Relaxed structures from a DFT study of these cases:
- S in place of one Mo atom in the top plane of the Mo(110) surface
- S in place of one Mo atom 2.1 Å below the Mo(110) surface
- S in place of one Mo atom 4.4 Å below the Mo(110) surface

They can include metastable forms, forms that only their symmetry keeps from distorting, and reference structures, such as a clean host or a free molecule. Many lattices were held, and may come from another functional. Learned potentials proposed many of the starting structures, and made any amorphous part.

A slab (47 Mo and 1 S atoms), relaxed in rev-vdW-DF2 with the first 16 atoms held:
48
Lattice="7.7127 0 0 -2.5709 7.2716 0 0 0 24.6" pbc="T T F"
Mo 0 0 5.5
Mo 2.571 0.909 5.5
Mo 5.142 1.818 5.5
Mo 0 2.727 5.5
Mo 2.571 3.636 5.5
Mo 5.142 4.545 5.5
Mo 0 5.454 5.5
Mo 2.571 6.363 5.5
Mo 3.856 0 7.727
Mo 6.427 0.909 7.727
Mo 1.286 1.818 7.727
Mo 3.856 2.727 7.727
Mo -1.286 3.636 7.727
Mo 1.286 4.545 7.727
Mo 3.856 5.454 7.727
Mo -1.286 6.363 7.727
Mo 2.57 0.91 9.947
Mo 5.145 1.818 9.966
Mo 0.004 2.724 9.956
Mo 2.574 3.64 9.954
Mo 5.144 4.544 9.952
Mo 0.001 5.451 9.966
Mo 2.574 6.361 9.96
Mo 5.139 7.268 9.954
Mo 6.424 0.907 12.189
Mo 1.282 1.821 12.172
Mo 3.857 2.721 12.175
Mo 6.412 3.647 12.196
Mo 1.286 4.549 12.189
Mo 3.854 5.456 12.2
Mo -1.28 6.364 12.175
Mo 1.301 7.261 12.193
Mo 2.566 0.913 14.389
Mo 5.131 1.81 14.443
Mo -0.007 2.732 14.407
Mo 2.586 3.635 14.407
Mo 5.155 4.536 14.413
Mo 0.004 5.467 14.443
Mo -2.565 7.259 14.408
Mo 2.593 6.347 14.475
Mo 6.485 0.961 16.531
Mo 3.815 2.727 16.512
Mo -1.261 3.619 16.534
Mo 1.257 4.474 16.531
Mo -1.299 6.402 16.512
Mo 3.7 0.112 16.571
Mo 1.252 1.842 16.565
S 3.081 6.003 17.147

A slab (47 Mo and 1 S atoms), relaxed in rev-vdW-DF2 with the first 16 atoms held:
48
Lattice="7.7127 0 0 -2.5709 7.2716 0 0 0 24.6" pbc="T T F"
Mo 0 0 5.5
Mo 2.571 0.909 5.5
Mo 5.142 1.818 5.5
Mo 0 2.727 5.5
Mo 2.571 3.636 5.5
Mo 5.142 4.545 5.5
Mo 0 5.454 5.5
Mo 2.571 6.363 5.5
Mo 3.856 0 7.727
Mo 6.427 0.909 7.727
Mo 1.286 1.818 7.727
Mo 3.856 2.727 7.727
Mo -1.286 3.636 7.727
Mo 1.286 4.545 7.727
Mo 3.856 5.454 7.727
Mo -1.286 6.363 7.727
Mo 2.572 3.641 9.944
Mo 5.137 7.269 9.944
Mo 2.573 0.907 9.96
Mo 5.143 1.813 9.958
Mo 0.011 2.719 9.968
Mo 5.146 4.542 9.961
Mo 0.005 5.454 9.958
Mo 2.563 6.368 9.963
Mo 1.285 1.818 12.147
Mo 3.839 0.012 12.237
Mo 6.426 0.901 12.183
Mo 3.857 2.746 12.16
Mo -1.279 3.632 12.171
Mo 1.293 4.548 12.183
Mo 3.866 5.447 12.156
Mo -1.303 6.356 12.159
Mo 5.152 1.794 14.425
Mo -0.004 2.729 14.366
Mo 2.621 3.611 14.394
Mo 5.178 4.519 14.413
Mo 0.025 5.452 14.425
Mo 2.677 6.288 14.418
Mo -2.531 7.233 14.394
S 2.829 0.725 14.565
Mo 1.373 1.756 16.353
Mo 6.516 0.883 16.511
Mo 3.948 2.779 16.534
Mo 1.339 4.469 16.511
Mo -1.304 6.259 16.534
Mo 1.39 7.198 16.496
Mo -1.222 3.591 16.585
Mo 3.944 5.391 16.616

A slab (47 Mo and 1 S atoms), relaxed in rev-vdW-DF2 with the first 16 atoms held:
48
Lattice="7.7127 0 0 -2.5709 7.2716 0 0 0 24.6" pbc="T T F"
Mo 0 0 5.5
Mo 2.571 0.909 5.5
Mo 5.142 1.818 5.5
Mo 0 2.727 5.5
Mo 2.571 3.636 5.5
Mo 5.142 4.545 5.5
Mo 0 5.454 5.5
Mo 2.571 6.363 5.5
Mo 3.856 0 7.727
Mo 6.427 0.909 7.727
Mo 1.286 1.818 7.727
Mo 3.856 2.727 7.727
Mo -1.286 3.636 7.727
Mo 1.286 4.545 7.727
Mo 3.856 5.454 7.727
Mo -1.286 6.363 7.727
Mo 5.166 1.853 9.931
Mo 0.008 2.721 9.947
Mo 5.134 4.55 9.947
Mo -0.025 5.419 9.931
Mo 0 0 9.979
Mo 2.577 0.905 9.965
Mo 2.571 3.636 9.979
Mo 2.565 6.367 9.964
S 3.862 0.003 11.874
Mo 6.382 0.899 12.174
Mo 1.225 1.861 12.196
Mo 3.862 2.681 12.174
Mo -1.285 3.636 12.183
Mo 1.28 4.591 12.174
Mo 3.917 5.411 12.195
Mo -1.242 6.373 12.174
Mo 0 0.001 14.397
Mo 2.555 0.92 14.406
Mo 5.146 1.825 14.445
Mo -0.008 2.733 14.417
Mo 2.571 3.637 14.397
Mo 5.15 4.54 14.417
Mo -0.005 5.448 14.444
Mo 2.586 6.353 14.406
Mo 3.856 0.001 16.526
Mo 6.423 0.893 16.549
Mo 1.319 1.795 16.508
Mo 3.841 2.718 16.549
Mo -1.286 3.637 16.503
Mo 1.3 4.554 16.55
Mo 3.822 5.478 16.508
Mo -1.282 6.38 16.55
